Relaxed point defects in K2CuP (Cmcm)

Each is one defect in a periodic cell, named by the atoms that it adds and removes. Nearby atoms may have rearranged, and its site needn't be the most stable one. Unless it was free, the lattice is the bulk crystal's, which may come from another functional.

One P vacancy (Cu12K24P11, charge -1), relaxed in r2SCAN+rVV10:
47
Lattice="9.7704 0 0 0 0 11.3028 4.8852 -11.054 0" pbc="T T T"
Cu 9.786 -7.381 0.019
Cu 9.503 -0.289 0.173
K 7.904 -10.039 1.419
K 11.361 -10.042 1.41
K 3.281 -6.223 1.433
K 6.601 -6.147 1.429
P 9.839 -5.648 1.418
K 7.976 -2.795 1.401
K 1.524 -2.615 1.415
P 4.772 -1.971 1.408
Cu 9.494 -0.24 2.538
Cu 9.797 -7.39 2.805
Cu 4.834 -3.642 2.867
P 9.807 -9.108 4.222
K 13.087 -8.498 4.194
K 11.439 -4.711 4.232
K 6.566 -1.037 4.187
K 6.59 -8.391 4.304
P 4.907 -5.362 4.271
K 8.173 -4.725 4.285
P 9.782 -1.619 4.3
K 3.238 -1.031 4.26
Cu 9.803 -7.389 5.632
Cu 4.919 -3.651 5.687
Cu 4.941 -11.02 5.764
K 8.154 -2.613 7.047
K 8.138 -10.02 7.071
K 11.472 -10.022 7.078
P 4.916 -9.237 7.107
K 3.242 -6.342 7.075
K 6.53 -6.303 7.073
P 9.787 -5.678 7.053
K 1.686 -2.682 7.052
P 4.929 -1.919 7.079
Cu 4.928 -11.036 8.434
Cu 9.79 -7.383 8.479
Cu 4.902 -3.657 8.466
K 8.161 -4.727 9.83
P 9.777 -1.736 9.779
P 9.786 -9.093 9.897
K 6.585 -8.372 9.856
P 4.9 -5.382 9.869
K 11.434 -4.727 9.895
K 3.208 -1.023 9.87
K 6.558 -1.036 9.936
K 13.078 -8.491 9.967
Cu 4.837 -3.649 11.259

One K vacancy (Cu12K23P12, charge -1), loosely relaxed in r2SCAN+rVV10:
47
Lattice="9.7704 0 0 0 0 11.3028 4.8852 -11.054 0" pbc="T T T"
Cu 9.876 -7.403 0.009
K 11.402 -10.011 1.409
K 8.113 -9.943 1.409
P 4.845 -9.473 1.413
K 3.796 -6.294 1.406
P 10.036 -5.709 1.411
K 1.692 -2.668 1.409
K 8.131 -2.693 1.41
P 4.902 -1.957 1.41
Cu 9.876 -7.404 2.811
Cu 4.905 -3.628 2.889
Cu 9.747 -0.07 2.871
K 6.538 -8.227 3.986
K 8.06 -4.87 4.017
P 9.743 -9.107 4.242
K 12.984 -8.392 4.208
K 11.396 -4.741 4.238
K 3.205 -1.012 4.24
P 4.837 -5.327 4.332
P 9.749 -1.777 4.276
K 6.537 -1.047 4.254
Cu 9.747 -7.376 5.636
Cu 4.833 -3.614 5.712
Cu 9.772 -0.007 5.653
K 11.373 -9.992 7.061
K 8.05 -9.924 7.063
P 4.844 -9.33 7.06
K 3.206 -6.331 7.065
K 6.512 -6.34 7.063
P 9.736 -5.672 7.061
K 1.643 -2.672 7.062
K 8.062 -2.749 7.061
P 4.853 -1.859 7.065
Cu 4.829 -3.622 8.41
Cu 9.752 -7.379 8.483
Cu 9.774 -0.013 8.462
P 4.834 -5.33 9.785
P 9.743 -1.777 9.848
P 9.741 -9.105 9.884
K 12.984 -8.393 9.915
K 11.401 -4.741 9.885
K 3.202 -1.011 9.885
K 6.539 -1.044 9.871
K 6.543 -8.229 10.136
K 8.059 -4.87 10.109
Cu 4.913 -3.625 11.224
Cu 9.745 -0.068 11.249

One interstitial P atom (Cu12K24P13, charge +1), relaxed in r2SCAN+rVV10:
49
Lattice="9.7704 0 0 0 0 11.3028 4.8852 -11.054 0" pbc="T T T"
Cu 4.762 -3.698 0.02
K 8.021 -10.054 1.424
K 11.134 -9.795 1.419
P 4.818 -9.398 1.422
K 6.465 -6.471 1.424
K 3.154 -6.247 1.425
P 9.68 -5.685 1.412
K 7.676 -3.119 1.399
K 1.383 -2.607 1.425
P 4.615 -1.985 1.419
P 8.784 -0.374 1.421
Cu 4.769 -3.692 2.832
Cu 9.708 -7.341 2.884
Cu 5.03 -10.973 3.239
K 6.591 -1.019 4.084
P 4.928 -5.414 4.214
K 11.451 -4.72 4.212
P 9.777 -9.063 4.287
K 13.006 -8.368 4.27
K 8.165 -4.728 4.314
K 3.326 -1.052 4.307
K 6.644 -8.28 4.373
P 9.846 -1.703 4.493
Cu 4.946 -3.676 5.605
Cu 9.798 -7.348 5.697
Cu 4.969 -10.973 5.788
K 8.164 -10.023 7.068
K 11.465 -10.041 7.074
P 4.926 -9.174 7.072
K 3.262 -6.263 7.075
K 6.545 -6.219 7.071
P 9.802 -5.608 7.068
K 1.771 -2.737 7.079
K 8.098 -2.635 7.074
P 4.96 -2 7.067
Cu 4.964 -10.973 8.359
Cu 9.793 -7.349 8.441
Cu 4.944 -3.681 8.523
P 9.825 -1.701 9.66
P 9.766 -9.069 9.85
K 6.635 -8.278 9.774
K 8.16 -4.733 9.816
K 3.314 -1.049 9.835
K 12.997 -8.368 9.878
P 4.923 -5.409 9.93
K 11.446 -4.72 9.933
K 6.574 -1.018 10.051
Cu 5.027 -10.97 10.909
Cu 9.706 -7.345 11.244

One interstitial P atom (Cu12K24P13, charge +3), loosely relaxed in r2SCAN+rVV10:
49
Lattice="9.7704 0 0 0 0 11.3028 4.8852 -11.054 0" pbc="T T T"
P 5.675 -7.535 0.089
Cu 4.829 -3.842 0.135
K 7.894 -9.549 1.222
P 4.488 -9.075 1.189
K 1.687 -2.691 1.316
K 8.214 -2.576 1.259
P 9.825 -5.698 1.416
P 4.951 -2.062 1.42
K 11.199 -10.03 1.464
K 3.11 -6.287 1.681
K 6.784 -5.629 1.947
Cu 4.979 -10.881 2.53
Cu 9.722 -7.337 2.889
Cu 4.736 -3.633 2.957
P 9.762 -1.56 3.915
K 3.192 -0.978 3.964
K 6.459 -8.309 4.159
P 9.686 -9.064 4.263
K 12.893 -8.375 4.253
K 11.359 -4.656 4.256
K 6.493 -1.133 4.287
P 4.76 -5.332 4.375
K 8.159 -4.5 4.473
Cu 14.626 -11.021 5.401
Cu 9.684 -7.362 5.69
Cu 4.829 -3.707 5.835
K 8.179 -10.361 6.806
P 4.832 -9.397 6.861
K 11.402 -10.109 7.031
K 6.461 -6.319 7.003
K 1.662 -2.6 7.001
K 3.152 -6.346 7.118
P 9.708 -5.644 7.092
K 8.172 -2.624 7.246
P 4.944 -2.275 7.47
Cu 4.889 -11.045 8.336
Cu 9.83 -7.409 8.42
Cu 5.061 -3.97 8.906
K 6.932 -8.761 9.108
K 12.97 -8.549 9.628
P 9.884 -9.085 9.853
K 11.332 -4.716 9.877
P 9.881 -1.557 9.879
K 7.952 -5.14 10.006
K 3.352 -1.051 10.031
K 6.603 -1.033 10.01
P 4.633 -5.79 10.302
Cu 4.914 -10.907 11.26
Cu 9.893 -7.362 11.254

One interstitial P atom (Cu12K24P13, charge -1), loosely relaxed in r2SCAN+rVV10:
49
Lattice="9.7704 0 0 0 0 11.3028 4.8852 -11.054 0" pbc="T T T"
Cu 4.933 -3.657 0.031
Cu 9.676 -7.351 0.055
P 14.066 -10.633 0.84
K 1.603 -2.563 1.38
K 8.182 -2.549 1.42
K 7.749 -10.049 1.475
K 11.142 -9.887 1.498
K 6.535 -6.187 1.47
K 3.213 -6.098 1.487
P 9.751 -5.627 1.459
P 4.897 -1.974 1.465
P 4.746 -8.801 1.98
Cu 9.672 -7.355 2.872
Cu 4.91 -3.623 2.945
Cu 14.575 -10.875 3.059
P 9.613 -9.135 4.231
K 8.091 -4.725 4.228
K 11.361 -4.742 4.202
K 6.627 -0.942 4.225
P 9.844 -1.707 4.259
K 3.294 -1.03 4.286
P 4.848 -5.333 4.359
K 6.487 -8.263 4.483
K 12.799 -8.232 4.492
Cu 4.868 -11.008 5.622
Cu 9.685 -7.432 5.627
Cu 4.959 -3.624 5.737
K 1.857 -2.846 6.83
K 8.138 -2.779 6.866
P 9.818 -5.738 7.013
K 11.313 -9.999 7.123
P 4.762 -9.319 7.122
P 5.01 -1.912 7.134
K 7.972 -10.092 7.156
K 6.565 -6.372 7.203
K 3.294 -6.312 7.173
Cu 9.799 -0.219 8.161
Cu 9.71 -7.416 8.464
Cu 4.972 -3.681 8.502
P 9.96 -2.211 9.267
P 9.602 -9.059 9.946
P 4.91 -5.389 9.932
K 11.442 -4.879 9.884
K 8.145 -4.789 9.873
K 3.403 -1.144 9.873
K 6.82 -0.994 9.95
K 6.297 -8.554 10.085
K 12.899 -8.459 10.06
Cu 0.357 -0.53 10.551

One interstitial P atom (Cu12K24P13, charge -3), loosely relaxed in r2SCAN+rVV10:
49
Lattice="9.7704 0 0 0 0 11.3028 4.8852 -11.054 0" pbc="T T T"
Cu 9.74 -7.288 0.008
P 4.785 -10.411 1.378
K 11.411 -9.851 1.373
K 7.93 -9.79 1.397
P 4.91 -8.231 1.386
K 3.232 -5.778 1.401
K 6.542 -5.777 1.382
P 9.772 -5.543 1.398
K 1.601 -2.456 1.38
K 8.194 -2.45 1.408
P 4.895 -1.938 1.366
Cu 9.764 -7.302 2.78
Cu 4.906 -3.468 2.982
Cu 9.794 -0.275 3.304
P 9.761 -9.083 4.134
K 13.059 -8.397 4.108
K 6.478 -8.361 4.172
K 3.176 -0.963 4.22
K 6.655 -0.955 4.218
P 4.897 -5.241 4.334
K 8.136 -4.775 4.251
K 11.434 -4.791 4.256
P 9.807 -2.06 4.548
Cu 9.757 -7.404 5.557
Cu 4.895 -3.512 5.707
Cu 9.807 -0.095 5.755
K 8.067 -9.953 7.028
K 11.457 -9.932 7.045
P 4.878 -9.31 7.036
K 3.275 -6.366 7.023
K 6.543 -6.361 7.033
P 9.79 -5.754 7.025
K 1.801 -2.83 7.032
K 8.025 -2.8 7.023
P 4.909 -1.727 7.046
Cu 9.801 -0.094 8.316
Cu 4.9 -3.523 8.366
Cu 9.754 -7.397 8.494
P 9.807 -2.063 9.51
P 4.898 -5.27 9.717
K 8.133 -4.772 9.824
K 11.435 -4.801 9.824
P 9.74 -9.056 9.938
K 6.451 -8.379 9.904
K 6.621 -0.967 9.852
K 3.152 -0.946 9.857
K 13.033 -8.373 9.964
Cu 9.708 -0.285 10.753
Cu 4.887 -3.501 11.073

One interstitial P atom (Cu12K24P13, charge +2, atomic moments summing to 0.6 μB), loosely relaxed in r2SCAN+rVV10:
49
Lattice="9.7704 0 0 0 0 11.3028 4.8852 -11.054 0" pbc="T T T"
P 5.691 -7.47 0.138
Cu 4.826 -3.836 0.131
K 7.899 -9.537 1.238
P 4.511 -9.114 1.152
K 1.703 -2.688 1.313
K 8.236 -2.564 1.256
K 11.207 -10.021 1.447
P 9.852 -5.665 1.417
P 4.963 -2.065 1.428
K 3.131 -6.302 1.67
K 6.812 -5.557 1.95
Cu 4.987 -10.869 2.552
Cu 9.758 -7.328 2.879
Cu 4.739 -3.637 2.97
P 9.763 -1.568 3.919
K 3.198 -0.97 3.977
K 6.45 -8.293 4.144
P 9.676 -9.077 4.244
K 12.882 -8.388 4.237
K 11.36 -4.665 4.252
K 6.501 -1.113 4.287
P 4.768 -5.347 4.382
K 8.164 -4.51 4.493
Cu 14.638 -11.036 5.415
Cu 9.681 -7.365 5.672
Cu 4.854 -3.703 5.823
K 8.16 -10.297 6.808
P 4.821 -9.393 6.865
K 11.388 -10.094 7.04
K 6.455 -6.357 7.026
K 1.67 -2.61 7.007
K 3.138 -6.349 7.106
P 9.7 -5.645 7.086
K 8.165 -2.643 7.247
P 4.938 -2.25 7.449
Cu 9.761 -0.006 8.332
Cu 9.815 -7.413 8.423
Cu 5.053 -3.953 8.886
K 6.875 -8.831 9.189
K 12.965 -8.526 9.652
P 9.875 -9.094 9.86
K 11.319 -4.726 9.874
P 9.887 -1.609 9.852
K 7.953 -5.16 10.008
K 3.353 -1.066 10.024
K 6.61 -1.029 9.997
P 4.613 -5.763 10.272
Cu 4.865 -10.957 11.229
Cu 9.891 -7.358 11.265

One interstitial P atom (Cu12K24P13, charge -2, atomic moments summing to 0.4 μB), loosely relaxed in r2SCAN+rVV10:
49
Lattice="9.7704 0 0 0 0 11.3028 4.8852 -11.054 0" pbc="T T T"
Cu 9.743 -7.291 0.007
P 4.768 -10.391 1.384
K 7.931 -9.796 1.391
K 11.388 -9.838 1.378
P 4.926 -8.22 1.385
K 3.222 -5.789 1.384
K 6.548 -5.765 1.382
P 9.77 -5.546 1.394
K 1.614 -2.474 1.383
K 8.197 -2.451 1.389
P 4.898 -1.94 1.377
Cu 9.759 -7.296 2.782
Cu 4.885 -3.505 2.959
Cu 9.809 -0.31 3.282
P 9.756 -9.066 4.142
K 13.063 -8.406 4.102
K 6.478 -8.359 4.176
K 8.139 -4.777 4.246
K 11.424 -4.794 4.247
K 3.189 -0.967 4.22
K 6.64 -0.961 4.214
P 4.888 -5.243 4.345
P 9.802 -2.052 4.564
Cu 9.762 -7.401 5.578
Cu 4.89 -3.514 5.707
Cu 9.805 -0.094 5.755
K 8.074 -9.942 7.03
K 11.444 -9.92 7.039
P 4.88 -9.308 7.036
K 3.253 -6.368 7.03
K 6.528 -6.341 7.031
P 9.778 -5.742 7.03
K 1.797 -2.822 7.033
K 8.017 -2.798 7.027
P 4.91 -1.724 7.037
Cu 9.8 -0.091 8.317
Cu 4.895 -3.522 8.354
Cu 9.751 -7.399 8.484
P 9.798 -2.051 9.498
P 4.887 -5.251 9.715
K 8.136 -4.779 9.826
K 11.418 -4.798 9.827
P 9.746 -9.052 9.933
K 6.468 -8.37 9.902
K 3.175 -0.958 9.853
K 6.63 -0.957 9.854
K 13.054 -8.394 9.972
Cu 9.768 -0.316 10.791
Cu 4.897 -3.508 11.097

One interstitial K atom (Cu12K25P12, charge +1), relaxed in r2SCAN+rVV10:
49
Lattice="9.7704 0 0 0 0 11.3028 4.8852 -11.054 0" pbc="T T T"
K 12.08 -7.861 1.111
K 8.257 -9.999 1.393
P 5.016 -9.443 1.39
K 6.383 -6.364 1.399
P 9.643 -5.647 1.401
K 8.038 -2.796 1.392
K 1.444 -2.396 1.371
P 4.786 -2.126 1.396
K 11.59 -10.701 1.541
K 3.187 -5.128 1.463
Cu 9.677 -7.336 2.868
Cu 0.008 -0.017 2.884
Cu 5.024 -3.594 3.052
P 9.903 -9.128 4.154
K 6.627 -8.442 4.195
P 9.702 -1.78 4.227
K 3.195 -1.06 4.217
K 13.138 -8.42 4.284
P 4.859 -5.423 4.299
K 8.065 -4.766 4.256
K 11.317 -4.741 4.312
K 6.529 -1.08 4.424
Cu 9.823 -7.427 5.597
Cu 0.025 -0.051 5.611
Cu 4.873 -3.698 5.702
K 8.187 -10.002 7.048
K 11.459 -9.993 7.037
P 4.978 -9.387 7.002
K 3.205 -6.325 7.028
P 9.731 -5.746 7.043
K 1.623 -2.636 7.039
K 6.51 -6.396 7.054
K 8.096 -2.721 7.054
P 4.859 -1.963 7.083
Cu 4.835 -3.712 8.447
Cu 0.021 -0.05 8.411
Cu 9.815 -7.405 8.513
K 13.177 -8.487 9.636
P 4.806 -5.465 9.836
K 8.029 -4.736 9.826
K 11.313 -4.73 9.787
P 9.7 -1.754 9.83
K 6.517 -1.022 9.778
K 6.619 -8.457 9.887
K 3.198 -1.049 9.887
P 9.886 -9.101 9.955
Cu 4.997 -3.624 11.066
Cu 9.529 -7.282 11.192
Cu 9.743 -0.01 11.194

One interstitial Cu atom (Cu13K24P12, charge +1), loosely relaxed in r2SCAN+rVV10:
49
Lattice="9.7704 0 0 0 0 11.3028 4.8852 -11.054 0" pbc="T T T"
Cu 4.89 -7.37 0.004
Cu 9.776 -7.36 -0.001
Cu 4.881 -3.736 0.079
P 4.902 -9.194 1.24
K 8.129 -9.934 1.38
K 11.426 -9.933 1.387
P 9.774 -5.633 1.433
K 1.63 -2.615 1.355
K 8.126 -2.62 1.356
P 4.881 -1.989 1.434
K 3.039 -6.124 1.73
K 6.731 -6.12 1.737
Cu 4.871 -10.935 2.678
Cu 9.784 -7.347 2.867
Cu 4.887 -3.67 2.89
P 9.764 -1.634 4.068
P 9.773 -9.096 4.243
K 6.541 -8.396 4.223
K 13.002 -8.394 4.227
K 3.243 -1.067 4.224
K 6.517 -1.074 4.222
P 4.878 -5.371 4.331
K 8.137 -4.65 4.304
K 11.394 -4.646 4.3
Cu 0.001 -0.003 5.531
Cu 9.774 -7.36 5.65
Cu 4.866 -3.709 5.78
K 8.144 -10.093 6.997
K 11.401 -10.098 6.998
P 4.89 -9.381 6.965
K 6.542 -6.35 7.073
K 3.226 -6.348 7.076
P 9.768 -5.64 7.069
K 1.635 -2.62 7.076
K 8.137 -2.62 7.077
P 4.888 -2.056 7.223
Cu 9.783 -7.393 8.44
Cu 9.766 -0.01 8.421
Cu 4.92 -3.788 8.63
K 6.736 -8.637 9.57
K 12.823 -8.634 9.565
P 9.759 -9.101 9.876
K 8.112 -4.814 9.914
K 11.418 -4.8 9.917
P 9.767 -1.702 9.866
K 3.249 -1.074 9.946
K 6.522 -1.078 9.946
P 4.87 -5.542 10.05
Cu 4.89 -11.003 11.219

P in place of one K atom (Cu12K23P13, charge +2), loosely relaxed in r2SCAN+rVV10:
48
Lattice="9.7704 0 0 0 0 11.3028 4.8852 -11.054 0" pbc="T T T"
K 7.946 -10.06 1.403
K 11.294 -9.998 1.409
P 4.729 -9.526 1.414
P 8.052 -6.575 1.402
K 4.728 -6.308 1.407
P 10.083 -5.777 1.412
K 8.022 -2.832 1.409
K 1.653 -2.649 1.406
P 4.851 -1.974 1.405
Cu 9.558 -7.472 2.88
Cu 4.8 -3.564 2.948
Cu 9.651 -0.111 2.867
K 6.439 -8.309 4.083
K 12.926 -8.341 4.149
K 8.033 -4.741 4.202
K 11.427 -4.747 4.216
K 6.518 -1.015 4.219
P 9.692 -9.091 4.292
P 9.712 -1.782 4.284
K 3.157 -1.026 4.258
P 4.825 -5.262 4.37
Cu 9.686 -7.363 5.669
Cu 4.879 -3.553 5.726
Cu 9.696 -0.016 5.658
P 9.746 -5.661 7.05
K 7.987 -9.982 7.065
K 11.375 -9.987 7.066
P 4.803 -9.361 7.073
K 3.219 -6.357 7.072
K 6.489 -6.379 7.063
K 1.612 -2.672 7.06
K 8.05 -2.669 7.073
P 4.842 -1.805 7.058
Cu 9.684 -7.357 8.443
Cu 4.866 -3.564 8.383
Cu 9.716 -0.015 8.493
P 4.809 -5.271 9.742
P 9.685 -9.079 9.825
K 8.009 -4.755 9.923
K 11.414 -4.743 9.882
P 9.703 -1.792 9.853
K 3.158 -1.034 9.853
K 6.513 -1.025 9.91
K 12.921 -8.324 10.005
K 6.435 -8.3 10.057
Cu 9.569 -7.449 11.226
Cu 4.811 -3.58 11.172
Cu 9.7 -0.098 11.253

P in place of one K atom (Cu12K23P13, charge -2), loosely relaxed in r2SCAN+rVV10:
48
Lattice="9.7704 0 0 0 0 11.3028 4.8852 -11.054 0" pbc="T T T"
K 7.991 -9.893 1.413
K 11.262 -9.891 1.408
P 4.714 -9.551 1.411
P 8.019 -6.545 1.399
K 4.818 -6.268 1.401
P 10.281 -5.806 1.417
K 8.029 -2.974 1.411
K 1.642 -2.673 1.413
P 4.842 -1.966 1.413
Cu 9.628 -7.432 2.869
Cu 9.634 -0.141 2.867
Cu 4.817 -3.564 2.98
K 6.513 -8.253 4.006
K 12.864 -8.269 4.062
K 8.041 -4.864 4.115
K 11.39 -4.762 4.238
K 3.134 -0.982 4.243
K 6.504 -1.015 4.197
P 9.707 -9.148 4.322
P 9.693 -1.823 4.295
P 4.791 -5.276 4.429
Cu 9.672 -0.002 5.629
Cu 9.706 -7.392 5.673
Cu 4.807 -3.537 5.75
K 11.393 -9.994 7.058
K 8.021 -9.928 7.065
P 4.823 -9.34 7.057
K 3.151 -6.391 7.064
K 6.476 -6.374 7.06
P 9.705 -5.658 7.061
K 1.596 -2.68 7.062
K 7.988 -2.733 7.06
P 4.803 -1.753 7.06
Cu 9.708 -7.394 8.45
Cu 4.806 -3.542 8.366
Cu 9.676 -0.008 8.477
P 4.809 -5.275 9.7
P 9.721 -9.148 9.805
P 9.701 -1.818 9.827
K 11.403 -4.769 9.893
K 3.138 -0.983 9.886
K 6.507 -1.015 9.923
K 8.054 -4.859 10.01
K 12.882 -8.272 10.059
K 6.522 -8.247 10.119
Cu 4.814 -3.572 11.157
Cu 9.64 -7.431 11.253
Cu 9.635 -0.14 11.256

P in place of one K atom (Cu12K23P13, charge -4), loosely relaxed in r2SCAN+rVV10:
48
Lattice="9.7704 0 0 0 0 11.3028 4.8852 -11.054 0" pbc="T T T"
Cu 9.593 -7.324 0.12
K 7.913 -9.844 1.418
K 11.141 -9.821 1.402
P 4.609 -9.693 1.407
P 7.734 -6.629 1.413
P 11.269 -6.253 1.393
K 4.706 -6.184 1.413
K 8.002 -2.986 1.411
K 1.695 -2.897 1.409
P 4.833 -1.963 1.421
Cu 9.593 -7.322 2.691
Cu 9.604 -0.253 2.86
Cu 4.8 -3.53 3.049
K 12.736 -8.052 3.775
K 6.447 -8.221 3.925
K 8.034 -4.931 4.089
K 11.397 -4.822 4.208
K 3.121 -0.947 4.224
K 6.537 -0.918 4.192
P 9.654 -9.082 4.292
P 9.706 -1.914 4.311
P 4.823 -5.225 4.525
Cu 9.72 -0.081 5.633
Cu 9.679 -7.364 5.666
Cu 4.858 -3.45 5.773
K 8.042 -9.89 7.061
K 11.4 -9.893 7.062
P 4.841 -9.406 7.051
K 3.185 -6.462 7.069
K 6.534 -6.42 7.074
P 9.749 -5.642 7.07
K 7.976 -2.77 7.061
K 1.653 -2.724 7.05
P 4.829 -1.648 7.056
Cu 4.826 -3.457 8.338
Cu 9.683 -7.359 8.486
Cu 9.722 -0.09 8.459
P 4.821 -5.21 9.617
P 9.638 -9.097 9.836
P 9.703 -1.911 9.801
K 11.411 -4.801 9.899
K 3.115 -0.947 9.894
K 6.529 -0.93 9.928
K 8.044 -4.93 10.046
K 6.435 -8.228 10.216
K 12.725 -8.052 10.337
Cu 4.802 -3.524 11.099
Cu 9.606 -0.254 11.255

P in place of one K atom (Cu12K23P13, charge -1, atomic moments summing to 0.6 μB), relaxed in r2SCAN+rVV10:
48
Lattice="9.7704 0 0 0 0 11.3028 4.8852 -11.054 0" pbc="T T T"
K 7.992 -9.955 1.417
K 11.299 -9.96 1.413
P 4.736 -9.532 1.411
P 8.068 -6.526 1.407
K 4.793 -6.281 1.41
P 10.228 -5.79 1.409
K 8.032 -2.931 1.411
K 1.637 -2.632 1.411
P 4.848 -1.971 1.411
Cu 9.632 -7.437 2.882
Cu 9.641 -0.125 2.872
Cu 4.8 -3.572 2.968
K 6.484 -8.288 4.022
K 12.901 -8.294 4.095
K 8.019 -4.822 4.15
K 11.406 -4.759 4.218
K 6.502 -1.022 4.212
P 9.701 -9.124 4.309
P 9.689 -1.822 4.29
K 3.137 -1.001 4.258
P 4.806 -5.282 4.41
Cu 9.684 -0.011 5.623
Cu 9.705 -7.375 5.676
Cu 4.795 -3.543 5.742
K 11.386 -9.996 7.06
K 8.012 -9.949 7.063
P 4.811 -9.354 7.056
K 3.17 -6.37 7.065
K 6.465 -6.367 7.06
P 9.701 -5.65 7.062
K 1.594 -2.671 7.062
K 8.003 -2.703 7.062
P 4.804 -1.76 7.06
Cu 4.796 -3.548 8.369
Cu 9.709 -7.371 8.452
Cu 9.683 -0.012 8.486
P 4.815 -5.279 9.713
P 9.713 -9.124 9.817
P 9.698 -1.815 9.832
K 11.416 -4.759 9.906
K 3.144 -1.003 9.871
K 6.506 -1.026 9.91
K 12.916 -8.303 10.028
K 8.027 -4.816 9.975
K 6.493 -8.285 10.103
Cu 9.634 -7.439 11.239
Cu 4.804 -3.574 11.159
Cu 9.641 -0.123 11.252

P in place of one K atom (Cu12K23P13, charge -3, atomic moments summing to 0.6 μB), relaxed in r2SCAN+rVV10:
48
Lattice="9.7704 0 0 0 0 11.3028 4.8852 -11.054 0" pbc="T T T"
Cu 9.609 -7.337 0.064
K 7.963 -9.842 1.413
K 11.207 -9.834 1.408
P 4.699 -9.617 1.407
P 7.944 -6.483 1.413
P 11.218 -6.353 1.405
K 4.738 -6.236 1.412
K 1.685 -2.88 1.41
K 7.993 -2.94 1.413
P 4.834 -1.971 1.418
Cu 9.615 -7.339 2.76
Cu 9.653 -0.187 2.872
Cu 4.802 -3.543 3.021
K 6.476 -8.203 3.934
K 12.768 -8.137 3.87
K 7.984 -4.856 4.171
K 11.37 -4.828 4.205
K 3.132 -0.961 4.223
K 6.523 -0.937 4.201
P 9.646 -9.095 4.299
P 9.707 -1.884 4.294
P 4.787 -5.258 4.467
Cu 9.695 -0.057 5.617
Cu 9.678 -7.361 5.658
Cu 4.804 -3.509 5.762
K 8.004 -9.934 7.065
K 11.352 -9.919 7.064
P 4.804 -9.4 7.052
K 3.153 -6.434 7.064
K 6.475 -6.415 7.065
P 9.702 -5.642 7.066
K 1.635 -2.714 7.055
K 7.994 -2.723 7.06
P 4.825 -1.703 7.054
Cu 4.795 -3.513 8.342
Cu 9.677 -7.363 8.474
Cu 9.696 -0.055 8.488
P 4.783 -5.243 9.663
P 9.643 -9.1 9.831
P 9.707 -1.879 9.82
K 11.369 -4.823 9.913
K 3.132 -0.965 9.898
K 6.519 -0.946 9.921
K 7.988 -4.855 9.959
K 6.473 -8.209 10.19
K 12.764 -8.135 10.253
Cu 4.805 -3.545 11.125
Cu 9.651 -0.187 11.245

P in place of one Cu atom (Cu11K24P13, charge +2), relaxed in r2SCAN+rVV10:
48
Lattice="9.7704 0 0 0 0 11.3028 4.8852 -11.054 0" pbc="T T T"
Cu 9.75 -7.349 0.005
Cu 4.894 -3.694 0.033
K 11.384 -9.996 1.323
P 4.926 -9.791 1.265
K 8.216 -10.001 1.443
K 3.253 -6.334 1.422
K 6.605 -6.304 1.406
P 9.819 -5.62 1.403
P 4.911 -1.965 1.418
K 1.697 -2.629 1.454
K 8.146 -2.58 1.46
Cu 9.778 -7.347 2.804
Cu 4.901 -3.701 2.803
Cu 0.223 -0.096 2.979
P 9.809 -9.041 4.242
K 13.042 -8.469 4.213
P 4.933 -5.435 4.191
K 11.465 -4.752 4.248
K 8.169 -4.748 4.245
K 6.538 -1.041 4.248
K 6.612 -8.405 4.281
K 3.288 -1.066 4.279
P 9.779 -1.748 4.37
Cu 4.886 -3.714 5.602
Cu 9.785 -7.35 5.686
Cu 9.782 -0.041 5.782
K 3.282 -6.278 7.01
P 4.869 -2.027 7.048
K 8.158 -9.995 7.062
K 11.405 -9.988 7.09
P 4.897 -9.305 7.071
K 6.577 -6.302 7.078
P 9.816 -5.633 7.099
K 1.672 -2.682 7.099
K 8.078 -2.698 7.078
Cu 4.881 -10.965 8.503
Cu 9.732 -7.352 8.494
Cu 4.871 -3.699 8.502
K 12.824 -8.19 9.778
K 6.423 -1.096 9.824
P 9.663 -9.069 9.899
K 6.488 -8.369 9.885
P 4.869 -5.397 9.924
K 8.11 -4.758 9.917
K 11.438 -4.729 9.924
K 3.256 -1.02 9.904
P 9.839 -1.701 9.955
P 14.025 -10.899 10.805

P in place of one Cu atom (Cu11K24P13, charge +1, atomic moments summing to 0.5 μB), loosely relaxed in r2SCAN+rVV10:
48
Lattice="9.7704 0 0 0 0 11.3028 4.8852 -11.054 0" pbc="T T T"
Cu 9.768 -7.353 0.008
Cu 4.884 -3.7 0.029
P 5.014 -9.713 1.302
K 8.255 -10.002 1.445
K 11.441 -10.009 1.352
K 3.259 -6.332 1.419
K 6.594 -6.321 1.395
P 9.812 -5.621 1.407
K 8.144 -2.551 1.422
P 4.902 -1.969 1.422
K 1.672 -2.591 1.455
Cu 9.789 -7.346 2.816
Cu 4.904 -3.705 2.811
Cu 0.137 -0.087 2.987
P 9.805 -9.05 4.248
K 13.034 -8.464 4.219
K 6.594 -8.425 4.239
P 4.927 -5.449 4.197
K 8.157 -4.744 4.24
K 11.457 -4.748 4.244
K 3.277 -1.059 4.268
K 6.547 -1.051 4.253
P 9.784 -1.775 4.365
Cu 4.892 -3.715 5.603
Cu 9.78 -7.351 5.688
Cu 9.772 -0.013 5.725
K 3.279 -6.278 7.01
P 4.885 -2.015 7.042
K 8.138 -10.001 7.057
K 11.401 -10.007 7.084
P 4.882 -9.308 7.058
K 6.575 -6.313 7.082
P 9.81 -5.629 7.1
K 1.681 -2.666 7.096
K 8.107 -2.684 7.083
Cu 4.847 -10.969 8.515
Cu 9.734 -7.354 8.491
Cu 4.866 -3.699 8.493
K 12.825 -8.205 9.77
K 6.438 -1.106 9.838
P 9.669 -9.072 9.898
K 6.447 -8.419 9.91
P 4.888 -5.408 9.913
K 8.118 -4.762 9.917
K 11.444 -4.719 9.927
P 9.85 -1.697 9.948
K 3.263 -1.023 9.9
P 14.019 -10.891 10.865
